Relaxed structures from a DFT study of these cases:
- the reaction Co* + 2 Cl* + TMEDA(g) → Co vacancy + CoCl2(TMEDA)(g) (TMEDA = tetramethylethylenediamine) at a top Co atom (originally bonded to 5 Cl) on CoCl2(10-14)
- the etch reaction CoCl2(s) + TMEDA(g) → CoCl2(TMEDA)(g) (TMEDA = tetramethylethylenediamine) of bulk CoCl2 (R-3m)
- a top Co atom (originally bonded to 5 Cl) carrying 1 TMEDA (TMEDA = tetramethylethylenediamine) on CoCl2(10-14)
- the reaction Co* + TMEDA(g) → Co(TMEDA)* (TMEDA = tetramethylethylenediamine) at a top Co atom (originally bonded to 5 Cl) on CoCl2(10-14)
- the reaction Co* + 2 Cl* → Co vacancy + CoCl2(g) at a top Co atom (originally bonded to 5 Cl) on CoCl2(10-14)
- the reaction Co(TMEDA)* + 2 Cl* → Co vacancy + CoCl2(TMEDA)(g) (TMEDA = tetramethylethylenediamine) at a top Co atom (originally bonded to 5 Cl) on CoCl2(10-14)

They can include metastable forms and reference structures, such as a clean host or a free molecule. Learned potentials proposed many of the starting structures, and made any amorphous part.

A slab (C6Cl48Co24H16N2, net moment 72 μB), relaxed in r2SCAN+rVV10 with the first 18 atoms held:
96
Lattice="12.6963 0 0 4.9352 11.6979 0 0 0 27.5" pbc="T T F"
Cl 12.586 0.162 6.004
Cl 2.826 2.115 6
Cl 5.766 4.064 6.002
Cl 8.706 6.013 6.003
Cl 11.646 7.96 6.004
Cl 14.584 9.909 6.005
Cl 7.898 0.851 6.411
Cl 10.836 2.801 6.411
Cl 13.774 4.753 6.413
Cl 4.016 6.702 6.414
Cl 6.955 8.65 6.414
Cl 9.894 10.598 6.411
Co 10.335 0.365 6.519
Co 13.272 2.317 6.518
Co 3.514 4.268 6.518
Co 6.454 6.216 6.52
Co 9.395 8.165 6.52
Co 12.332 10.114 6.519
Co 7.804 0.992 8.815
Cl 5.416 1.413 8.846
Co 10.733 2.954 8.815
Co 13.665 4.937 8.833
Co 6.834 8.813 8.826
Co 9.796 10.751 8.809
Cl 10.202 0.571 8.856
Cl 13.134 2.542 8.854
Cl 8.345 3.353 8.86
Cl 3.368 4.48 8.857
Cl 11.272 5.313 8.881
Cl 6.311 6.427 8.857
Co 3.904 6.862 8.862
Cl 14.23 7.271 8.924
Cl 9.252 8.376 8.852
Cl 4.458 9.197 8.919
Cl 12.199 10.317 8.855
Cl 7.412 11.166 8.862
Cl 9.754 10.868 11.247
Cl 0.058 0.032 11.305
Cl 7.722 1.097 11.26
Co 5.348 1.525 11.261
Cl 2.958 1.968 11.283
Cl 10.65 3.035 11.261
Co 8.275 3.44 11.285
Cl 5.879 3.908 11.279
Cl 13.579 5.029 11.281
Co 11.204 5.39 11.317
Cl 8.78 5.819 11.313
Cl 3.852 6.932 11.326
Cl 11.686 7.78 11.335
Cl 6.801 8.921 11.255
Co 7.373 11.258 11.293
Co 14.155 7.427 11.405
Co 4.359 9.32 11.401
Cl 14.738 9.694 11.428
Co 12.609 0.064 13.617
Co 2.779 2.11 13.612
Co 5.686 4.096 13.596
Co 8.684 5.986 13.645
Co 11.634 7.966 13.647
Cl 5.253 1.682 13.696
Cl 8.15 3.545 13.73
Cl 11.054 5.441 13.737
Cl 7.39 11.414 13.718
Cl 13.876 7.384 13.827
Cl 4.602 9.475 13.794
Cl 10.345 0.476 14.136
Cl 3.454 4.259 14.21
Cl 6.44 6.183 14.245
Cl 13.256 2.207 14.278
Cl 9.4 8.096 14.289
Cl 11.981 10.216 14.331
Co 13.877 10.889 15.3
H 7.068 1.769 15.706
H 15.623 8.219 15.801
H 9.332 2.293 16.022
H 13.356 7.867 16.252
H 6.325 0.352 16.451
H 16.489 9.59 16.498
C 7.047 1.153 16.601
C 15.692 8.87 16.669
N 8.391 0.587 16.815
N 14.408 9.581 16.846
C 9.352 1.703 16.935
H 10.365 1.328 17.066
C 13.346 8.576 17.077
H 12.366 9.046 17.115
H 6.749 1.77 17.459
H 15.915 8.274 17.563
H 9.079 2.333 17.79
H 15.451 11.033 17.928
H 13.539 8.044 18.016
C 14.507 10.491 18.012
C 13.344 11.462 18.044
H 12.399 10.919 18.096
H 8.47 0.403 18.934
H 14.543 9.906 18.941

A slab (C6Cl48Co24H16N2, net moment 72 μB), relaxed in r2SCAN+rVV10 with the first 18 atoms held:
96
Lattice="12.6963 0 0 4.9352 11.6979 0 0 0 27.5" pbc="T T F"
Cl 12.586 0.162 6.004
Cl 2.826 2.115 6
Cl 5.766 4.064 6.002
Cl 8.706 6.013 6.003
Cl 11.646 7.96 6.004
Cl 14.584 9.909 6.005
Cl 7.898 0.851 6.411
Cl 10.836 2.801 6.411
Cl 13.774 4.753 6.413
Cl 4.016 6.702 6.414
Cl 6.955 8.65 6.414
Cl 9.894 10.598 6.411
Co 10.335 0.365 6.519
Co 13.272 2.317 6.518
Co 3.514 4.268 6.518
Co 6.454 6.216 6.52
Co 9.395 8.165 6.52
Co 12.332 10.114 6.519
Co 7.791 1.011 8.818
Co 10.729 2.974 8.82
Co 13.667 4.924 8.824
Co 3.918 6.854 8.83
Cl 14.23 7.261 8.833
Co 6.842 8.8 8.835
Cl 4.481 9.195 8.848
Co 9.789 10.754 8.826
Cl 10.195 0.595 8.852
Cl 5.399 1.413 8.886
Cl 13.131 2.541 8.856
Cl 8.344 3.371 8.887
Cl 3.375 4.474 8.858
Cl 11.277 5.329 8.89
Cl 6.324 6.415 8.859
Cl 9.246 8.374 8.861
Cl 12.187 10.327 8.853
Cl 7.408 11.149 8.905
Co 14.161 7.472 11.249
Cl 14.739 9.729 11.212
Cl 7.728 1.106 11.252
Co 5.358 1.498 11.329
Cl 2.953 1.942 11.328
Cl 10.68 3.07 11.272
Co 8.298 3.444 11.328
Cl 5.889 3.89 11.336
Cl 13.599 5.06 11.264
Co 11.232 5.437 11.335
Cl 8.818 5.832 11.341
Cl 3.865 6.955 11.275
Cl 6.732 8.903 11.304
Co 4.322 9.328 11.295
Cl 9.738 10.847 11.28
Cl 4.956 11.687 11.273
Cl 11.719 7.835 11.369
Co 7.36 11.228 11.357
Co 12.246 0.132 13.519
Co 2.634 2.009 13.635
Cl 14.051 7.545 13.632
Co 5.642 3.97 13.656
Co 8.617 5.952 13.666
Co 11.579 7.904 13.72
Cl 9.983 0.211 13.768
Cl 5.304 1.609 13.753
Cl 8.214 3.564 13.759
Cl 11.149 5.516 13.781
Cl 7.294 11.377 13.756
Cl 4.328 9.536 13.951
Cl 13.061 2.166 14.227
Cl 3.372 4.11 14.25
Cl 9.285 8.086 14.205
Cl 6.345 6.094 14.257
Co 14.642 9.741 14.916
Cl 12.225 9.797 14.888
H 3.314 6.749 15.287
H 8.728 1.038 15.947
H 13.754 6.72 16.01
H 4.466 7.861 16.037
H 11.042 0.928 16.092
C 3.55 7.299 16.195
N 15.141 8.222 16.519
H 16.821 11.152 16.573
N 14.7 11.09 16.744
C 11.052 0.114 16.811
C 8.68 0.388 16.818
C 13.947 7.403 16.832
H 12.653 11.579 16.827
H 3.697 6.585 17.016
H 13.072 8.033 16.972
H 16.541 9.339 17.591
H 8.785 0.99 17.729
H 14.132 6.819 17.742
C 15.512 8.999 17.716
H 11.2 0.532 17.816
H 13.548 9.842 17.947
C 14.586 10.176 17.891
H 15.488 8.357 18.607
H 14.814 10.704 18.827

A slab (C6Cl48Co24H16N2, net moment 72 μB), relaxed in r2SCAN+rVV10 with the first 18 atoms held:
96
Lattice="12.6963 0 0 4.9352 11.6979 0 0 0 27.5" pbc="T T F"
Cl 12.586 0.162 6.004
Cl 2.826 2.115 6
Cl 5.766 4.064 6.002
Cl 8.706 6.013 6.003
Cl 11.646 7.96 6.004
Cl 14.584 9.909 6.005
Cl 7.898 0.851 6.411
Cl 10.836 2.801 6.411
Cl 13.774 4.753 6.413
Cl 4.016 6.702 6.414
Cl 6.955 8.65 6.414
Cl 9.894 10.598 6.411
Co 10.335 0.365 6.519
Co 13.272 2.317 6.518
Co 3.514 4.268 6.518
Co 6.454 6.216 6.52
Co 9.395 8.165 6.52
Co 12.332 10.114 6.519
Co 7.797 0.995 8.822
Co 10.732 2.963 8.818
Co 13.669 4.925 8.836
Co 3.899 6.869 8.832
Co 6.842 8.813 8.818
Co 9.8 10.745 8.823
Cl 10.197 0.57 8.855
Cl 5.415 1.402 8.871
Cl 13.135 2.538 8.852
Cl 8.345 3.348 8.862
Cl 3.371 4.486 8.856
Cl 11.293 5.326 8.885
Cl 6.305 6.432 8.853
Cl 14.215 7.278 8.915
Cl 9.257 8.372 8.857
Cl 4.449 9.219 8.877
Cl 12.201 10.311 8.861
Cl 7.417 11.162 8.862
Cl 8.792 5.807 11.248
Cl 0.037 0.017 11.258
Cl 7.729 1.093 11.268
Co 5.355 1.49 11.313
Cl 2.957 1.947 11.3
Cl 10.662 3.047 11.253
Co 8.278 3.434 11.3
Cl 5.865 3.875 11.296
Cl 13.61 4.998 11.284
Co 11.216 5.414 11.321
Cl 3.858 6.961 11.273
Cl 6.782 8.912 11.252
Co 4.38 9.334 11.31
Cl 9.733 10.848 11.267
Co 7.362 11.252 11.3
Co 14.158 7.387 11.366
Cl 11.786 7.738 11.513
Cl 14.711 9.732 11.494
Co 12.585 0.228 13.572
Co 2.825 2.139 13.633
Co 5.744 4.086 13.628
Co 8.641 6.056 13.556
Cl 5.25 1.647 13.744
Cl 8.143 3.593 13.73
Cl 11.02 5.407 13.748
Cl 4.425 9.494 13.724
Cl 7.268 11.425 13.729
Cl 14.203 7.412 13.797
Cl 9.356 8.189 13.981
Co 14.653 9.841 14.039
Cl 10.355 0.461 14.057
Co 11.732 7.787 14.059
Cl 12.291 10.075 14.08
Cl 13.281 2.361 14.195
Cl 3.506 4.282 14.219
Cl 6.412 6.244 14.171
H 13.628 5.972 15.947
H 12.064 5.207 16.161
N 11.99 7.307 16.218
H 10.086 6.404 16.256
H 14.593 7.705 16.33
N 14.721 9.786 16.288
H 16.621 10.693 16.271
H 3.953 8.922 16.363
C 12.69 6.032 16.491
H 13.074 11.115 16.456
H 9.723 0.156 16.626
H 12.153 9.343 16.618
H 10.093 8.123 16.673
C 16.137 9.82 16.704
C 10.63 7.184 16.785
C 14.159 8.538 16.879
C 14.068 10.976 16.873
C 12.633 8.43 16.959
H 12.875 5.932 17.568
H 10.692 6.92 17.848
H 16.204 9.881 17.798
H 14.547 8.477 17.904
H 12.368 8.298 18.016
H 14.01 10.874 17.965

A slab (C6Cl48Co24H16N2, net moment 72 μB), relaxed in r2SCAN+rVV10 with the first 18 atoms held:
96
Lattice="12.6963 0 0 4.9352 11.6979 0 0 0 27.5" pbc="T T F"
Cl 12.586 0.162 6.004
Cl 2.826 2.115 6
Cl 5.766 4.064 6.002
Cl 8.706 6.013 6.003
Cl 11.646 7.96 6.004
Cl 14.584 9.909 6.005
Cl 7.898 0.851 6.411
Cl 10.836 2.801 6.411
Cl 13.774 4.753 6.413
Cl 4.016 6.702 6.414
Cl 6.955 8.65 6.414
Cl 9.894 10.598 6.411
Co 10.335 0.365 6.519
Co 13.272 2.317 6.518
Co 3.514 4.268 6.518
Co 6.454 6.216 6.52
Co 9.395 8.165 6.52
Co 12.332 10.114 6.519
Co 7.798 0.994 8.823
Co 10.732 2.964 8.818
Co 13.669 4.926 8.837
Co 3.898 6.87 8.833
Co 6.843 8.811 8.82
Co 9.799 10.746 8.822
Cl 10.197 0.571 8.856
Cl 5.415 1.403 8.871
Cl 13.134 2.538 8.852
Cl 8.344 3.349 8.861
Cl 3.372 4.486 8.855
Cl 11.291 5.325 8.883
Cl 6.305 6.432 8.853
Cl 14.213 7.28 8.914
Cl 9.257 8.372 8.857
Cl 4.45 9.219 8.876
Cl 12.2 10.311 8.861
Cl 7.417 11.162 8.86
Cl 8.793 5.808 11.249
Cl 0.039 0.017 11.255
Cl 7.729 1.094 11.269
Co 5.356 1.489 11.313
Cl 2.957 1.945 11.3
Cl 10.662 3.047 11.253
Co 8.277 3.435 11.298
Cl 5.865 3.877 11.297
Cl 13.61 5.002 11.282
Co 11.218 5.414 11.318
Cl 3.856 6.962 11.272
Cl 6.782 8.912 11.251
Co 4.373 9.336 11.309
Cl 9.731 10.847 11.266
Co 7.361 11.252 11.297
Co 14.153 7.4 11.361
Cl 11.781 7.738 11.513
Cl 14.71 9.737 11.497
Co 12.606 0.222 13.571
Co 2.83 2.146 13.632
Co 5.747 4.09 13.628
Co 8.646 6.052 13.558
Cl 5.251 1.649 13.745
Cl 8.144 3.592 13.73
Cl 11.022 5.401 13.746
Cl 4.437 9.487 13.718
Cl 7.271 11.425 13.732
Cl 14.202 7.404 13.798
Cl 10.366 0.45 14.034
Cl 9.366 8.185 13.983
Co 11.744 7.776 14.059
Co 14.636 9.852 14.091
Cl 12.298 10.075 14.065
Cl 13.284 2.364 14.186
Cl 3.511 4.288 14.222
Cl 6.418 6.246 14.175
H 13.605 5.915 15.922
H 12.03 5.182 16.172
N 11.999 7.284 16.216
H 10.078 6.418 16.26
H 14.607 7.624 16.321
H 3.996 8.786 16.323
N 14.786 9.699 16.295
H 16.709 10.558 16.274
C 12.678 5.997 16.484
H 13.172 11.064 16.52
H 9.842 0.07 16.644
H 12.212 9.318 16.596
H 10.12 8.135 16.68
C 16.209 9.687 16.693
C 10.639 7.186 16.788
C 14.194 8.462 16.877
C 14.176 10.902 16.905
C 12.665 8.396 16.951
H 12.881 5.899 17.559
H 16.288 9.721 17.787
H 10.701 6.919 17.851
H 14.579 8.384 17.902
H 12.39 8.285 18.008
H 14.147 10.793 17.997
